Relaxed structures from a DFT study of Si(nPr)Cl3 adsorbed on TiN(111), with a full layer of O in the places of the next N, and H on one O in three

They can include metastable forms and reference structures, such as a clean host or a free molecule. Learned potentials proposed many of the starting structures, and made any amorphous part.

A slab (C3Cl3H11N36O24SiTi48), relaxed in r2SCAN+rVV10 with the first 48 atoms held:
126
Lattice="10.3475 0 0 -5.1737 8.9612 0 0 0 31" pbc="T T F"
O 1.725 0 5
O 6.898 0 5
O -0.862 1.494 5
O 4.311 1.494 5
O 1.725 2.987 5
O 6.898 2.987 5
O -0.862 4.481 5
O 4.311 4.481 5
O -3.449 5.974 5
O 1.725 5.974 5
O -0.862 7.468 5
O 4.311 7.468 5
Ti 3.449 0 5.95
Ti 8.623 0 5.95
Ti 0.862 1.494 5.95
Ti 6.036 1.494 5.95
Ti -1.725 2.987 5.95
Ti 3.449 2.987 5.95
Ti 0.862 4.481 5.95
Ti 6.036 4.481 5.95
Ti -1.725 5.974 5.95
Ti 3.449 5.974 5.95
Ti -4.311 7.468 5.95
Ti 0.862 7.468 5.95
N 0 0 7.17
N 5.174 0 7.17
N 2.587 1.494 7.17
N 7.761 1.494 7.17
N 0 2.987 7.17
N 5.174 2.987 7.17
N -2.587 4.481 7.17
N 2.587 4.481 7.17
N 0 5.974 7.17
N 5.174 5.974 7.17
N -2.587 7.468 7.17
N 2.587 7.468 7.17
Ti 1.725 0 8.389
Ti 6.898 0 8.389
Ti -0.862 1.494 8.389
Ti 4.311 1.494 8.389
Ti 1.725 2.987 8.389
Ti 6.898 2.987 8.389
Ti -0.862 4.481 8.389
Ti 4.311 4.481 8.389
Ti -3.449 5.974 8.389
Ti 1.725 5.974 8.389
Ti -0.862 7.468 8.389
Ti 4.311 7.468 8.389
N 0.861 1.498 9.615
N 6.034 1.497 9.616
N -1.72 2.988 9.616
N 3.454 2.988 9.616
N 0.86 4.478 9.614
N 6.034 4.477 9.614
N -1.726 5.978 9.617
N 3.448 5.978 9.616
N -4.306 7.468 9.615
N 0.866 7.467 9.616
N -1.726 8.957 9.614
N 3.447 8.957 9.613
Ti 0.001 -0.001 10.836
Ti 2.587 1.492 10.837
Ti 7.76 1.493 10.837
Ti -2.586 4.479 10.839
Ti 2.587 4.48 10.838
Ti -0.001 5.973 10.842
Ti 5.174 5.974 10.838
Ti 0.001 8.959 10.84
Ti 0.001 2.99 10.855
Ti 5.175 2.989 10.855
Ti -2.586 7.47 10.857
Ti 2.587 7.47 10.856
N -0.857 1.502 12.065
N 4.316 1.501 12.068
N 1.712 2.988 12.069
N 6.887 2.987 12.069
N -0.855 4.471 12.072
N 4.318 4.469 12.068
N -3.444 5.983 12.069
N 1.728 5.982 12.071
N -0.874 7.468 12.074
N 4.3 7.466 12.066
N -3.442 8.949 12.069
N 1.729 8.949 12.069
Ti 8.662 0.065 13.246
Ti 0.902 1.425 13.246
Ti 6.075 1.425 13.248
Ti 8.547 2.99 13.248
Ti 3.488 5.905 13.248
Ti 3.49 0.07 13.26
Ti 3.369 2.988 13.251
Ti 0.903 4.55 13.262
Ti 6.075 4.551 13.255
Ti -1.684 5.906 13.255
Ti 0.783 7.469 13.26
Ti 5.954 7.469 13.252
O 5.173 0 14.274
O 10.34 0.001 14.267
O 2.586 1.493 14.267
O 7.761 1.492 14.269
O 2.587 4.477 14.272
O 7.758 4.476 14.272
O -0.001 5.971 14.274
O 5.173 5.969 14.268
O 0.002 2.979 14.386
O 5.17 2.983 14.383
O -2.594 7.467 14.389
O 2.591 7.465 14.385
H 0.056 2.922 15.348
H 5.168 2.979 15.347
H 2.657 7.439 15.347
H -2.618 7.474 15.352
H 8.162 1.187 16.379
H 6.979 3.465 16.378
Cl 1.067 1.286 17.2
Cl 4.595 7.361 17.193
C 8.222 1.19 17.476
C 6.884 3.34 17.458
H 5.975 2.771 17.681
H -1.339 3.193 17.731
H 7.379 0.586 17.834
Si 9.768 0.309 17.938
H 6.772 4.333 17.896
C 8.114 2.625 18.007
H 8.087 2.611 19.101
Cl 9.992 0.186 19.965

A slab (C3Cl3H11N36O24SiTi48), relaxed in r2SCAN+rVV10 with the first 48 atoms held:
126
Lattice="10.3475 0 0 -5.1737 8.9612 0 0 0 31" pbc="T T F"
O 1.725 0 5
O 6.898 0 5
O -0.862 1.494 5
O 4.311 1.494 5
O 1.725 2.987 5
O 6.898 2.987 5
O -0.862 4.481 5
O 4.311 4.481 5
O -3.449 5.974 5
O 1.725 5.974 5
O -0.862 7.468 5
O 4.311 7.468 5
Ti 3.449 0 5.95
Ti 8.623 0 5.95
Ti 0.862 1.494 5.95
Ti 6.036 1.494 5.95
Ti -1.725 2.987 5.95
Ti 3.449 2.987 5.95
Ti 0.862 4.481 5.95
Ti 6.036 4.481 5.95
Ti -1.725 5.974 5.95
Ti 3.449 5.974 5.95
Ti -4.311 7.468 5.95
Ti 0.862 7.468 5.95
N 0 0 7.17
N 5.174 0 7.17
N 2.587 1.494 7.17
N 7.761 1.494 7.17
N 0 2.987 7.17
N 5.174 2.987 7.17
N -2.587 4.481 7.17
N 2.587 4.481 7.17
N 0 5.974 7.17
N 5.174 5.974 7.17
N -2.587 7.468 7.17
N 2.587 7.468 7.17
Ti 1.725 0 8.389
Ti 6.898 0 8.389
Ti -0.862 1.494 8.389
Ti 4.311 1.494 8.389
Ti 1.725 2.987 8.389
Ti 6.898 2.987 8.389
Ti -0.862 4.481 8.389
Ti 4.311 4.481 8.389
Ti -3.449 5.974 8.389
Ti 1.725 5.974 8.389
Ti -0.862 7.468 8.389
Ti 4.311 7.468 8.389
N 0.861 1.498 9.616
N 6.034 1.498 9.617
N -1.721 2.988 9.617
N 3.454 2.987 9.616
N 0.86 4.477 9.613
N 6.034 4.476 9.614
N -1.727 5.978 9.616
N 3.447 5.978 9.616
N -4.307 7.468 9.615
N 0.866 7.468 9.616
N -1.726 8.957 9.613
N 3.446 8.958 9.614
Ti 5.174 0 10.84
Ti 2.587 1.491 10.838
Ti 7.76 1.492 10.841
Ti 2.586 4.479 10.837
Ti 7.759 4.48 10.841
Ti -0.001 5.972 10.837
Ti 5.173 5.973 10.837
Ti 5.173 8.96 10.838
Ti 0 2.989 10.856
Ti 5.175 2.989 10.858
Ti -2.586 7.47 10.856
Ti 2.587 7.47 10.857
N -0.86 1.501 12.069
N 4.317 1.502 12.071
N 1.712 2.987 12.068
N 6.885 2.987 12.073
N -0.856 4.469 12.07
N 4.318 4.469 12.069
N -3.444 5.981 12.067
N 1.727 5.982 12.067
N -0.875 7.468 12.07
N 4.298 7.468 12.067
N -3.441 8.95 12.067
N 1.73 8.951 12.073
Ti 0.9 1.425 13.242
Ti -1.684 5.904 13.249
Ti 3.489 5.906 13.245
Ti 5.959 7.466 13.239
Ti 3.488 0.072 13.259
Ti 8.661 0.07 13.262
Ti 6.076 1.425 13.26
Ti 3.368 2.986 13.252
Ti 8.542 2.989 13.254
Ti 0.902 4.552 13.26
Ti 6.075 4.553 13.261
Ti 0.783 7.469 13.252
O 2.58 1.489 14.273
O 7.761 1.49 14.277
O 2.583 4.476 14.264
O 7.758 4.479 14.272
O -0.001 5.971 14.273
O 5.167 5.977 14.278
O -0.005 8.956 14.273
O 5.173 8.954 14.271
O -0.002 2.983 14.382
O 5.168 2.989 14.384
O -2.586 7.464 14.386
O 2.584 7.463 14.376
H 0.004 2.956 15.346
H 5.161 3.043 15.347
H 2.578 7.373 15.339
H -2.552 7.452 15.348
H 5.686 7.574 16.266
H 0.847 1.233 16.412
H 9.001 0.026 16.849
Cl 2.801 5.879 17.22
C 5.481 7.692 17.334
C 0.335 1.258 17.377
H -0.282 2.16 17.441
Cl 5.832 4.505 17.378
C 9.831 0.007 17.561
Si 4.708 6.129 17.929
H -3.903 7.761 17.855
H 1.099 1.332 18.154
H 9.39 0.008 18.562
Cl 4.584 6.122 19.968

A slab (C3Cl3H11N36O24SiTi48), relaxed in r2SCAN+rVV10 with the first 48 atoms held:
126
Lattice="10.3475 0 0 -5.1737 8.9612 0 0 0 31" pbc="T T F"
O 1.725 0 5
O 6.898 0 5
O -0.862 1.494 5
O 4.311 1.494 5
O 1.725 2.987 5
O 6.898 2.987 5
O -0.862 4.481 5
O 4.311 4.481 5
O -3.449 5.974 5
O 1.725 5.974 5
O -0.862 7.468 5
O 4.311 7.468 5
Ti 3.449 0 5.95
Ti 8.623 0 5.95
Ti 0.862 1.494 5.95
Ti 6.036 1.494 5.95
Ti -1.725 2.987 5.95
Ti 3.449 2.987 5.95
Ti 0.862 4.481 5.95
Ti 6.036 4.481 5.95
Ti -1.725 5.974 5.95
Ti 3.449 5.974 5.95
Ti -4.311 7.468 5.95
Ti 0.862 7.468 5.95
N 0 0 7.17
N 5.174 0 7.17
N 2.587 1.494 7.17
N 7.761 1.494 7.17
N 0 2.987 7.17
N 5.174 2.987 7.17
N -2.587 4.481 7.17
N 2.587 4.481 7.17
N 0 5.974 7.17
N 5.174 5.974 7.17
N -2.587 7.468 7.17
N 2.587 7.468 7.17
Ti 1.725 0 8.389
Ti 6.898 0 8.389
Ti -0.862 1.494 8.389
Ti 4.311 1.494 8.389
Ti 1.725 2.987 8.389
Ti 6.898 2.987 8.389
Ti -0.862 4.481 8.389
Ti 4.311 4.481 8.389
Ti -3.449 5.974 8.389
Ti 1.725 5.974 8.389
Ti -0.862 7.468 8.389
Ti 4.311 7.468 8.389
N 0.86 1.497 9.615
N 6.034 1.497 9.616
N -1.721 2.988 9.616
N 3.453 2.988 9.615
N 0.86 4.477 9.613
N 6.035 4.477 9.614
N -1.726 5.978 9.617
N 3.448 5.978 9.616
N -4.307 7.468 9.616
N 0.866 7.468 9.616
N -1.727 8.957 9.613
N 3.447 8.958 9.613
Ti 2.586 1.492 10.836
Ti 7.759 1.492 10.838
Ti -2.587 4.479 10.842
Ti 2.586 4.48 10.837
Ti -0.001 5.972 10.84
Ti 5.174 5.973 10.84
Ti -0.001 8.96 10.838
Ti 5.173 8.959 10.838
Ti 0 2.99 10.856
Ti 5.175 2.99 10.856
Ti -2.586 7.469 10.857
Ti 2.588 7.47 10.856
N -0.859 1.502 12.068
N 4.317 1.5 12.066
N 1.711 2.987 12.065
N 6.886 2.988 12.072
N -0.857 4.469 12.071
N 4.32 4.471 12.069
N -3.445 5.982 12.072
N 1.729 5.982 12.068
N -0.876 7.468 12.071
N 4.299 7.468 12.069
N -3.442 8.949 12.069
N 1.731 8.95 12.069
Ti 0.902 1.426 13.246
Ti 6.077 1.427 13.25
Ti 3.373 2.986 13.24
Ti 3.489 5.907 13.247
Ti 0.784 7.47 13.248
Ti 3.49 0.073 13.261
Ti 8.664 0.071 13.259
Ti 8.544 2.988 13.256
Ti 0.898 4.55 13.255
Ti 6.076 4.552 13.267
Ti -1.684 5.906 13.253
Ti 5.956 7.469 13.252
O 2.584 1.495 14.266
O 7.759 1.489 14.272
O 2.583 4.476 14.27
O 7.759 4.478 14.273
O 0.001 5.97 14.274
O 5.169 5.971 14.275
O -0.002 8.958 14.272
O 5.17 8.959 14.269
O 0.001 2.981 14.382
O 5.168 2.982 14.381
O -2.588 7.469 14.388
O 2.587 7.466 14.384
H 0.024 2.902 15.345
H 5.134 2.917 15.344
H 2.577 7.462 15.348
H -2.593 7.479 15.351
H 2.51 4.261 16.409
H 1.049 6.405 16.447
Cl 0.884 1.462 17.244
Cl 4.201 1.497 17.239
C 2.505 4.218 17.507
C 1.266 6.43 17.518
H 2.216 6.948 17.688
H 0.381 4.499 17.832
H 3.453 4.661 17.836
Si 2.533 2.44 17.976
H 0.481 7.016 17.998
C 1.319 5.01 18.073
H 1.383 5.036 19.164
Cl 2.539 2.186 20.002

A slab (C3Cl3H11N36O24SiTi48), relaxed in rev-vdW-DF2 with the first 48 atoms held:
126
Lattice="10.362 0 0 -5.181 8.9737 0 0 0 31.0434" pbc="T T F"
O 1.727 0 5.007
O 6.908 0 5.007
O -0.863 1.496 5.007
O 4.317 1.496 5.007
O 1.727 2.991 5.007
O 6.908 2.991 5.007
O -0.863 4.487 5.007
O 4.317 4.487 5.007
O -3.454 5.982 5.007
O 1.727 5.982 5.007
O -0.863 7.479 5.007
O 4.317 7.479 5.007
Ti 3.454 0 5.958
Ti 8.635 0 5.958
Ti 0.863 1.496 5.958
Ti 6.045 1.496 5.958
Ti -1.727 2.991 5.958
Ti 3.454 2.991 5.958
Ti 0.863 4.487 5.958
Ti 6.045 4.487 5.958
Ti -1.727 5.982 5.958
Ti 3.454 5.982 5.958
Ti -4.317 7.479 5.958
Ti 0.863 7.479 5.958
N 0 0 7.18
N 5.181 0 7.18
N 2.591 1.496 7.18
N 7.772 1.496 7.18
N 0 2.991 7.18
N 5.181 2.991 7.18
N -2.591 4.487 7.18
N 2.591 4.487 7.18
N 0 5.982 7.18
N 5.181 5.982 7.18
N -2.591 7.479 7.18
N 2.591 7.479 7.18
Ti 1.727 0 8.401
Ti 6.908 0 8.401
Ti -0.863 1.496 8.401
Ti 4.317 1.496 8.401
Ti 1.727 2.991 8.401
Ti 6.908 2.991 8.401
Ti -0.863 4.487 8.401
Ti 4.317 4.487 8.401
Ti -3.454 5.982 8.401
Ti 1.727 5.982 8.401
Ti -0.863 7.479 8.401
Ti 4.317 7.479 8.401
N 0.862 1.499 9.629
N 6.043 1.5 9.629
N -1.723 2.992 9.628
N 3.458 2.992 9.629
N 0.862 4.484 9.626
N 6.042 4.484 9.627
N -1.729 5.987 9.629
N 3.453 5.987 9.629
N -4.313 7.479 9.63
N 0.868 7.479 9.629
N -1.729 8.97 9.628
N 3.453 8.971 9.627
Ti 0.001 0 10.856
Ti 5.181 0 10.852
Ti 2.59 1.494 10.855
Ti 7.771 1.496 10.852
Ti 0.002 2.993 10.87
Ti 5.182 2.994 10.871
Ti 2.591 4.487 10.851
Ti 7.77 4.486 10.851
Ti -0.001 5.983 10.851
Ti 5.18 5.982 10.854
Ti -2.59 7.48 10.873
Ti 2.592 7.481 10.871
N -0.856 1.503 12.082
N 4.321 1.503 12.083
N 1.713 2.99 12.083
N 6.894 2.993 12.082
N -0.857 4.477 12.078
N 4.324 4.477 12.084
N -3.45 5.991 12.084
N 1.733 5.993 12.081
N -0.876 7.48 12.084
N 4.306 7.478 12.086
N -3.447 8.963 12.089
N 1.734 8.963 12.083
Ti 3.494 0.07 13.282
Ti 8.675 0.071 13.273
Ti 0.903 1.427 13.277
Ti 6.083 1.428 13.261
Ti 3.373 2.993 13.263
Ti 8.561 2.991 13.257
Ti 0.904 4.556 13.267
Ti 6.087 4.558 13.276
Ti -1.686 5.914 13.265
Ti 3.494 5.914 13.27
Ti 0.784 7.477 13.267
Ti 5.966 7.479 13.273
O 5.184 -0.001 14.3
O 2.591 1.495 14.299
O 7.769 1.498 14.297
O 2.586 4.484 14.297
O 7.773 4.479 14.303
O -0.001 5.98 14.291
O 5.179 5.977 14.3
O 5.176 8.972 14.303
O -0.002 2.992 14.399
O 5.174 2.988 14.411
O -2.588 7.469 14.407
O 2.589 7.475 14.408
H 5.124 2.983 15.383
H -0.006 3.078 15.373
H -2.584 7.398 15.38
H 2.58 7.48 15.382
H 7.234 2.948 16.285
H 6.744 0.305 16.411
H 8.972 1.402 16.992
Cl -0.183 4.478 17.312
C 7.17 0.286 17.425
C 7.377 2.815 17.371
Cl -3.146 6.045 17.472
H 2.534 8.313 17.573
C 8.094 1.484 17.653
H 6.378 2.827 17.849
Si -2.123 4.33 18.003
H 6.331 0.291 18.139
H 8.472 1.462 18.689
Cl -2.021 4.302 20.056

A slab (C3Cl3H11N36O24SiTi48), relaxed in vdW-DF2 with the first 48 atoms held:
126
Lattice="10.6041 0 0 -5.3021 9.1834 0 0 0 31.7688" pbc="T T F"
O 1.768 0 5.124
O 7.069 0 5.124
O -0.883 1.531 5.124
O 4.418 1.531 5.124
O 1.768 3.061 5.124
O 7.069 3.061 5.124
O -0.883 4.592 5.124
O 4.418 4.592 5.124
O -3.535 6.122 5.124
O 1.768 6.122 5.124
O -0.883 7.653 5.124
O 4.418 7.653 5.124
Ti 3.534 0 6.098
Ti 8.837 0 6.098
Ti 0.883 1.531 6.098
Ti 6.186 1.531 6.098
Ti -1.768 3.061 6.098
Ti 3.534 3.061 6.098
Ti 0.883 4.592 6.098
Ti 6.186 4.592 6.098
Ti -1.768 6.122 6.098
Ti 3.534 6.122 6.098
Ti -4.418 7.653 6.098
Ti 0.883 7.653 6.098
N 0 0 7.348
N 5.302 0 7.348
N 2.651 1.531 7.348
N 7.953 1.531 7.348
N 0 3.061 7.348
N 5.302 3.061 7.348
N -2.651 4.592 7.348
N 2.651 4.592 7.348
N 0 6.122 7.348
N 5.302 6.122 7.348
N -2.651 7.653 7.348
N 2.651 7.653 7.348
Ti 1.768 0 8.597
Ti 7.069 0 8.597
Ti -0.883 1.531 8.597
Ti 4.418 1.531 8.597
Ti 1.768 3.061 8.597
Ti 7.069 3.061 8.597
Ti -0.883 4.592 8.597
Ti 4.418 4.592 8.597
Ti -3.535 6.122 8.597
Ti 1.768 6.122 8.597
Ti -0.883 7.653 8.597
Ti 4.418 7.653 8.597
N 0.881 4.588 9.85
N 0.882 1.535 9.852
N 6.183 1.536 9.852
N -1.762 3.062 9.851
N 3.539 3.062 9.853
N 6.182 4.588 9.85
N -1.77 6.128 9.852
N 3.533 6.128 9.852
N -4.414 7.654 9.853
N 0.889 7.654 9.852
N -1.77 9.179 9.851
N 3.533 9.18 9.851
Ti 0 0 11.101
Ti 5.302 0 11.097
Ti 2.65 1.529 11.1
Ti 7.952 1.53 11.096
Ti 0.002 3.064 11.13
Ti 5.303 3.065 11.13
Ti 2.651 4.592 11.095
Ti 7.951 4.59 11.096
Ti -0.002 6.122 11.096
Ti 5.301 6.122 11.099
Ti -2.65 7.656 11.133
Ti 2.653 7.657 11.131
N -0.878 1.536 12.364
N 4.421 1.536 12.364
N 1.755 3.061 12.364
N 7.057 3.063 12.364
N -0.878 4.584 12.361
N 4.423 4.583 12.366
N -3.532 6.129 12.365
N 1.772 6.131 12.363
N -0.895 7.655 12.366
N 4.408 7.653 12.368
N -3.529 9.174 12.37
N 1.773 9.175 12.365
Ti 3.582 0.082 13.595
Ti 8.883 0.083 13.588
Ti 0.931 1.451 13.589
Ti 6.232 1.453 13.572
Ti 3.441 3.065 13.574
Ti 8.75 3.062 13.568
Ti 0.931 4.672 13.582
Ti 6.234 4.676 13.589
Ti -1.721 6.043 13.578
Ti 3.582 6.044 13.583
Ti 0.79 7.654 13.581
Ti 6.095 7.655 13.585
O 5.304 0.001 14.609
O 2.652 1.531 14.608
O 7.951 1.534 14.608
O 2.647 4.59 14.606
O 7.953 4.585 14.612
O -0.001 6.121 14.6
O 5.3 6.118 14.609
O 5.297 9.182 14.613
O -0.001 3.061 14.714
O 5.294 3.059 14.723
O -2.648 7.646 14.721
O 2.649 7.651 14.725
H -0.008 3.12 15.685
H 5.248 3.053 15.693
H -2.65 7.59 15.692
H 2.641 7.647 15.696
H 7.311 3.066 16.694
H 6.848 0.404 16.794
H 9.046 1.52 17.449
Cl -0.329 4.631 17.686
C 7.229 0.395 17.817
C 7.444 2.949 17.773
Cl -3.329 6.205 17.813
H 2.466 8.64 17.985
C 8.154 1.602 18.077
H 6.449 2.969 18.239
Si -2.289 4.487 18.39
H 6.371 0.405 18.496
H 8.492 1.579 19.118
Cl -2.195 4.493 20.466
